Relaxed structures: R-3c AlF3(11-20) on P3221 SiO2(01-11)

2 cells of AlF3(11-20) on 2 of SiO2(01-11), with [1-10-1] along [2-1-10]; the film is strained by +1.1% and −4.6% in the plane and +1.5% along its normal. The learned potential PET-MAD placed the film on the substrate, for up to three pairs of terminations. DFT then relaxed up to 6 Å on each side of the interface, with the rest of the substrate held and the rest of the film rigid, and the same atoms of each slab alone.

The interface (32 Al, 96 F, 72 O and 36 Si atoms), relaxed in r2SCAN+rVV10:
236
Lattice="4.874 0 0 0 13.6808 0 0 0 53.76" pbc="T T F"
O 3.545 5.478 7.178
O 1.108 12.318 7.178
O 1.809 3.472 7.977
O 4.245 10.313 7.977
Si 2.731 4.816 8.292
Si 0.294 11.656 8.292
O 4.761 1.616 8.442
O 2.324 8.456 8.442
Si 1.31 2.265 8.862
Si 3.747 9.106 8.862
O 2.303 0.99 8.991
O 4.74 7.83 8.991
Si 3.807 0.562 9.147
O 1.646 5.864 9.081
Si 1.37 7.403 9.147
O 4.083 12.705 9.081
O 3.58 4.306 9.65
O 1.143 11.146 9.65
O 1.1 2.708 10.423
O 3.537 9.549 10.423
O 4.152 0.84 11.093
O 1.715 7.68 11.093
Si 3.594 4.703 11.181
Si 1.157 11.543 11.181
O 4.586 5.973 11.465
O 2.149 12.813 11.465
Si 0.173 2.236 11.615
Si 2.61 9.077 11.615
O 2.179 5.136 11.816
O 4.616 11.976 11.816
O 4.017 3.386 12.044
Si 1.16 6.329 12.035
O 1.58 10.226 12.044
Si 3.597 13.17 12.035
O 1.107 1.922 12.87
O 3.544 8.762 12.87
O 1.107 6.646 13.611
O 3.544 13.487 13.611
Si 1.132 2.183 14.466
Si 3.569 9.024 14.466
O 4.112 5.115 14.614
O 1.675 11.955 14.614
O 2.092 3.444 14.787
O 4.529 10.285 14.787
Si 0.173 6.402 14.902
Si 2.61 13.242 14.902
O 4.529 2.519 15.017
O 2.092 9.36 15.017
O 1.675 0.849 15.189
O 4.112 7.689 15.189
Si 3.569 3.78 15.337
Si 1.132 10.621 15.337
O 1.107 6.158 16.192
O 3.544 12.998 16.192
O 3.544 4.042 16.933
O 1.107 10.882 16.933
Si 1.132 6.419 17.788
Si 3.569 13.259 17.788
O 1.675 2.51 17.936
O 4.112 9.351 17.936
O 4.529 0.84 18.108
O 2.092 7.68 18.108
Si 2.61 3.797 18.223
Si 0.173 10.638 18.223
O 4.529 6.755 18.338
O 2.092 13.595 18.338
O 1.675 5.085 18.51
O 4.112 11.925 18.51
Si 1.132 1.176 18.659
Si 3.569 8.016 18.659
O 3.544 3.553 19.514
O 1.107 10.393 19.514
O 1.107 1.437 20.254
O 3.544 8.277 20.254
Si 3.562 3.801 21.118
Si 1.183 10.637 21.126
O 1.649 6.712 21.317
O 4.143 13.55 21.369
Si 0.182 1.185 21.537
O 4.526 5.042 21.501
Si 2.625 7.977 21.545
O 2.168 11.865 21.501
O 2.09 4.133 21.686
O 4.6 10.972 21.728
O 4.102 2.457 21.825
O 1.721 9.287 21.842
Si 1.126 5.377 22.069
Si 3.627 12.21 22.108
O 1.251 1.009 22.715
O 3.602 7.653 22.788
O 1.127 5.592 23.676
O 3.62 12.445 23.721
Si 1.224 1.338 24.282
Si 3.635 8.049 24.353
O 2.193 2.615 24.535
O 4.545 9.381 24.486
O 1.621 11.088 24.551
O 4.572 1.654 24.693
O 2.114 8.415 24.772
O 1.68 0.011 25.03
O 4.162 4.305 25.038
Si 1.139 9.658 25.028
Si 2.576 12.349 24.971
Si 0.352 5.542 25.108
Si 3.631 2.827 25.204
O 4.259 6.857 25.231
O 1.322 5.422 26.363
O 3.09 12.167 26.47
F 1.035 9.735 26.655
F 3.377 2.569 26.81
F 0.916 2.669 26.774
F 3.514 9.403 27.066
F 2.027 7.498 27.55
F 2.071 0.579 27.591
Al 2 5.779 27.922
Al 1.978 2.323 28.034
Al 2.416 12.595 28.032
Al 2.188 9.196 28.074
F 2.172 4.072 28.43
F 2.092 10.938 28.544
F 3.529 6.061 28.863
F 0.683 8.876 29.027
F 3.777 13.023 28.999
F 0.688 1.923 29.155
F 3.131 2.02 29.411
F 1.038 6.076 29.363
F 1.26 12.903 29.473
F 3.082 8.852 29.573
F 4.547 4.044 29.956
F 4.559 10.912 29.985
Al 4.512 5.757 30.416
Al 4.532 2.343 30.499
Al 4.574 9.195 30.476
Al 4.656 12.614 30.49
F 4.564 7.458 30.919
F 4.569 0.633 31.023
F 3.09 5.425 31.426
F 1.113 2.729 31.495
F 1.152 9.544 31.463
F 3.143 12.274 31.452
F 3.56 2.721 31.927
F 0.666 5.437 31.89
F 0.699 12.229 31.944
F 3.607 9.534 31.956
F 2.121 0.643 32.402
F 2.133 7.48 32.406
Al 2.131 2.351 32.915
Al 2.131 5.772 32.915
Al 2.131 9.191 32.915
Al 2.131 12.612 32.915
F 2.13 4.062 33.427
F 2.13 10.902 33.427
F 0.674 1.988 33.893
F 3.587 6.135 33.893
F 0.674 8.828 33.893
F 3.587 12.976 33.893
F 3.11 1.99 34.37
F 1.15 6.135 34.37
F 3.11 8.831 34.37
F 1.15 12.975 34.37
F 4.569 4.062 34.835
F 4.569 10.902 34.835
Al 4.568 2.352 35.348
Al 4.568 5.771 35.348
Al 4.568 9.192 35.348
Al 4.568 12.612 35.348
F 4.567 0.642 35.859
F 4.567 7.482 35.859
F 1.149 2.715 36.326
F 3.111 5.408 36.326
F 1.149 9.556 36.326
F 3.111 12.248 36.326
F 3.587 2.715 36.803
F 0.673 5.411 36.803
F 3.587 9.555 36.803
F 0.673 12.251 36.803
F 2.131 0.641 37.268
F 2.131 7.482 37.268
Al 2.131 2.351 37.78
Al 2.131 5.772 37.781
Al 2.131 9.191 37.78
Al 2.131 12.612 37.781
F 2.13 4.062 38.292
F 2.13 10.902 38.292
F 0.674 1.988 38.758
F 3.587 6.135 38.759
F 0.674 8.828 38.758
F 3.587 12.976 38.759
F 3.11 1.99 39.236
F 1.15 6.135 39.235
F 3.11 8.831 39.236
F 1.15 12.975 39.235
F 4.569 4.062 39.701
F 4.569 10.902 39.701
Al 4.568 2.352 40.214
Al 4.568 5.771 40.213
Al 4.568 9.192 40.214
Al 4.568 12.612 40.213
F 4.567 0.642 40.725
F 4.567 7.482 40.725
F 1.154 2.713 41.209
F 3.084 5.429 41.174
F 1.154 9.554 41.209
F 3.084 12.27 41.174
F 3.609 2.695 41.693
F 0.648 5.421 41.689
F 3.609 9.536 41.693
F 0.648 12.261 41.689
F 2.114 0.654 42.161
F 2.114 7.495 42.161
Al 2.107 5.777 42.649
Al 2.107 12.618 42.649
Al 2.155 2.363 42.668
Al 2.155 9.204 42.668
F 2.16 4.072 43.14
F 2.16 10.912 43.14
F 3.584 6.172 43.559
F 3.584 13.013 43.559
F 0.733 1.982 43.671
F 0.733 8.823 43.671
F 3.104 2.062 44.2
F 1.179 6.079 44.177
F 3.104 8.903 44.2
F 1.179 12.919 44.177
F 4.645 4.07 44.44
F 4.645 10.911 44.44
Al 4.487 5.772 45.014
Al 4.487 12.612 45.014
Al 4.617 2.369 45.081
Al 4.617 9.21 45.081
F 4.618 0.633 45.549
F 4.618 7.473 45.549
F 3.48 5.348 46.258
F 3.48 12.189 46.258
F 0.212 2.867 46.573
F 0.212 9.707 46.573

The strained slab of R-3c AlF3(11-20) alone (32 Al and 96 F atoms), relaxed in r2SCAN+rVV10:
128
Lattice="4.874 0 0 0 13.6808 0 0 0 33.6" pbc="T T F"
F 3.092 2.828 6.944
F 1.197 5.293 6.923
F 3.078 9.666 6.928
F 1.182 12.134 6.933
F 2.132 0.641 7.738
F 2.128 7.481 7.736
Al 2.056 5.762 8.246
Al 2.207 9.2 8.246
Al 2.057 12.602 8.248
Al 2.207 2.359 8.251
F 2.124 4.061 8.869
F 2.129 10.9 8.869
F 0.653 2.055 9.093
F 3.606 6.062 9.091
F 0.658 8.898 9.091
F 3.61 12.904 9.09
F 3.134 1.955 9.688
F 1.124 6.165 9.681
F 3.135 8.799 9.684
F 1.124 13.002 9.682
F 4.567 4.058 10.147
F 4.569 10.9 10.149
Al 4.592 2.351 10.626
Al 4.544 5.765 10.624
Al 4.593 9.193 10.624
Al 4.544 12.606 10.625
F 4.571 0.638 11.126
F 4.566 7.478 11.121
F 1.176 2.691 11.592
F 3.086 5.429 11.591
F 1.177 9.533 11.591
F 3.088 12.264 11.593
F 3.607 2.701 12.1
F 0.658 5.423 12.097
F 3.607 9.537 12.097
F 0.657 12.261 12.099
F 2.132 0.639 12.563
F 2.134 7.479 12.562
Al 2.132 2.349 13.068
Al 2.132 5.77 13.068
Al 2.132 9.189 13.068
Al 2.132 12.61 13.068
F 2.132 4.06 13.58
F 2.132 10.9 13.58
F 0.676 1.985 14.046
F 3.588 6.133 14.046
F 0.676 8.826 14.046
F 3.588 12.973 14.046
F 3.112 1.988 14.523
F 1.151 6.132 14.523
F 3.112 8.829 14.523
F 1.151 12.973 14.523
F 4.57 4.059 14.988
F 4.57 10.9 14.988
Al 4.569 2.349 15.501
Al 4.569 5.769 15.5
Al 4.569 9.19 15.501
Al 4.569 12.609 15.5
F 4.569 0.639 16.012
F 4.569 7.48 16.012
F 1.151 2.713 16.479
F 3.113 5.405 16.479
F 1.151 9.553 16.479
F 3.113 12.246 16.479
F 3.588 2.712 16.956
F 0.675 5.408 16.956
F 3.588 9.553 16.956
F 0.675 12.249 16.956
F 2.133 0.639 17.421
F 2.133 7.479 17.421
Al 2.132 2.349 17.933
Al 2.132 5.77 17.934
Al 2.132 9.189 17.933
Al 2.132 12.61 17.934
F 2.132 4.06 18.445
F 2.132 10.9 18.445
F 0.676 1.985 18.911
F 3.588 6.133 18.912
F 0.676 8.826 18.911
F 3.588 12.973 18.912
F 3.112 1.988 19.389
F 1.151 6.132 19.388
F 3.112 8.829 19.389
F 1.151 12.973 19.388
F 4.57 4.059 19.854
F 4.57 10.9 19.854
Al 4.569 2.349 20.366
Al 4.569 5.769 20.366
Al 4.569 9.19 20.366
Al 4.569 12.609 20.366
F 4.569 0.639 20.878
F 4.569 7.48 20.878
F 3.086 5.427 21.327
F 3.086 12.267 21.327
F 1.156 2.711 21.362
F 1.156 9.551 21.362
F 3.611 2.693 21.846
F 0.65 5.418 21.842
F 3.611 9.533 21.846
F 0.65 12.259 21.842
F 2.116 0.652 22.314
F 2.116 7.492 22.314
Al 2.157 2.361 22.821
Al 2.109 5.775 22.802
Al 2.157 9.201 22.821
Al 2.109 12.615 22.802
F 2.162 4.07 23.293
F 2.162 10.91 23.293
F 3.585 6.17 23.712
F 3.585 13.01 23.712
F 0.735 1.98 23.824
F 0.735 8.82 23.824
F 1.181 6.077 24.33
F 1.181 12.917 24.33
F 3.106 2.06 24.353
F 3.106 8.9 24.353
F 4.647 4.068 24.593
F 4.647 10.908 24.593
Al 4.619 2.367 25.234
Al 4.489 5.769 25.167
Al 4.619 9.207 25.234
Al 4.489 12.61 25.167
F 4.62 0.63 25.702
F 4.62 7.471 25.702
F 3.482 5.346 26.411
F 3.482 12.186 26.411
F 0.214 2.864 26.726
F 0.214 9.705 26.726
